Relaxed surfaces of Cu2InSe2S (Cmc21)

Miller indices refer to the conventional cell with roughly a = 11.8 Å, b = 6.8 Å, c = 6.5 Å. A slab's termination, or an adsorbate's site, needn't be the most stable one. Unless it was free, the lattice is the bulk crystal's, which may come from another functional.

A (100) slab (8 Cu, 4 In, 4 S and 8 Se atoms), relaxed in r2SCAN:
24
Lattice="6.5381 0 0 0 6.8031 0 0 0 24.4821" pbc="T T F"
Se 5.555 1.206 7.073
Se 2.286 5.597 7.073
Cu 3.368 0.7 7.792
Cu 0.099 6.103 7.792
In 0.012 2.213 9.205
In 3.281 4.59 9.205
S 2.564 2.149 9.296
S 5.833 4.654 9.296
Cu 3.284 1.137 11.221
Cu 0.014 5.666 11.221
Se 5.659 1.082 11.39
Se 2.39 5.721 11.39
Se 2.39 2.319 13.092
Se 5.659 4.484 13.092
Cu 0.014 2.265 13.261
Cu 3.284 4.538 13.261
S 5.833 1.253 15.186
S 2.564 5.55 15.186
In 3.281 1.188 15.277
In 0.012 5.615 15.277
Cu 0.099 2.701 16.69
Cu 3.368 4.102 16.69
Se 2.286 2.196 17.41
Se 5.555 4.607 17.41

A (010) slab (16 Cu, 8 In, 8 S and 16 Se atoms), relaxed in r2SCAN:
48
Lattice="6.5381 0 0 0 11.8188 0 0 0 25.8661" pbc="T T F"
Se 5.68 2.104 6.998
Se 5.68 9.715 6.998
S 5.885 5.909 7.312
Cu 3.567 1.856 7.845
Cu 3.567 9.963 7.845
In 3.614 5.909 8.083
In 6.433 0 8.259
Cu 6.456 3.968 8.277
Cu 6.456 7.85 8.277
S 2.469 0 8.381
Se 2.301 3.743 8.46
Se 2.301 8.075 8.46
Se 5.611 3.794 10.547
Se 5.611 8.025 10.547
S 5.789 0 10.735
Cu 3.232 3.984 10.666
Cu 3.232 7.835 10.666
In 3.257 0 10.791
Cu 6.511 1.922 11.742
S 2.532 5.909 11.719
In 6.534 5.909 11.729
Cu 6.511 9.897 11.742
Se 2.332 2.138 11.924
Se 2.332 9.681 11.924
Se 5.601 2.138 13.942
Se 5.601 9.681 13.942
Cu 3.242 1.922 14.124
In 3.265 5.909 14.137
S 5.801 5.909 14.147
Cu 3.242 9.897 14.124
S 2.52 0 15.131
In 6.526 0 15.075
Cu 6.501 3.984 15.2
Cu 6.501 7.835 15.2
Se 2.342 3.794 15.319
Se 2.342 8.025 15.319
Se 5.57 3.743 17.406
Se 5.57 8.075 17.406
S 5.738 0 17.485
In 3.164 0 17.607
Cu 3.187 3.968 17.589
Cu 3.187 7.85 17.589
In 0.345 5.909 17.783
Cu 0.298 1.856 18.021
Cu 0.298 9.963 18.021
S 2.616 5.909 18.554
Se 2.41 2.104 18.868
Se 2.41 9.715 18.868

A (110) slab (8 Cu, 4 In, 4 S and 8 Se atoms), relaxed in r2SCAN with the first 8 atoms held:
24
Lattice="6.5381 0 0 0 6.8185 0 0 0 24.4076" pbc="T T F"
Cu 0.012 1.088 11.249
Se 2.372 1.315 11.263
In 3.296 5.714 11.302
S 5.83 5.737 11.341
Se 5.641 2.353 13.066
Cu 0.012 4.567 13.171
Cu 3.281 2.252 13.27
Se 2.372 4.465 13.375
Se 5.374 5.772 7.18
Se 2.342 1.449 7.25
Cu 0.27 0.661 7.742
Cu 3.131 6.243 7.943
Cu 3.283 2.276 9.233
S 2.512 4.505 9.232
In 6.49 4.569 9.172
Se 5.671 2.095 9.271
S 2.499 1.036 15.089
In 6.509 1.103 15.159
Se 5.614 5.5 15.169
Cu 3.236 5.642 15.336
In 3.432 2.877 16.462
Cu 0.197 4.106 16.742
S 5.671 2.24 17.231
Se 2.263 4.878 17.412

A (310) slab (12 Cu, 6 In, 6 S and 12 Se atoms), relaxed in r2SCAN:
36
Lattice="6.5381 0 0 0 11.7922 0 0 0 22.4545" pbc="T T F"
Se 2.444 0.223 6.952
Se 2.466 3.914 7.134
S 2.498 7.839 7.191
Cu 0.327 3.885 7.834
Cu 0.321 11.759 7.774
In 0.26 7.798 8.093
Se 5.624 1.94 8.2
Cu 3.185 2.042 8.348
Cu 3.102 5.882 8.258
In 3.177 9.996 8.343
Se 5.495 5.667 8.424
S 5.737 9.993 8.46
Se 2.324 5.997 10.543
S 2.536 1.881 10.569
In 6.534 1.942 10.636
Cu 6.476 5.836 10.662
Cu 6.487 9.846 10.658
Se 2.328 9.832 10.797
Se 5.597 7.848 11.658
Cu 3.207 0.051 11.792
In 3.264 3.946 11.819
Cu 3.217 7.834 11.797
S 5.805 4.007 11.886
Se 5.593 11.682 11.912
Se 2.226 0.221 14.03
S 2.467 7.687 13.995
Cu 6.454 3.846 14.107
In 6.446 7.684 14.112
Cu 6.371 0.006 14.197
Se 2.355 3.947 14.255
In 3.529 9.882 14.361
Cu 3.596 2.002 14.62
Cu 3.59 5.92 14.681
Se 5.735 1.973 15.32
S 5.767 9.841 15.263
Se 5.713 5.664 15.502
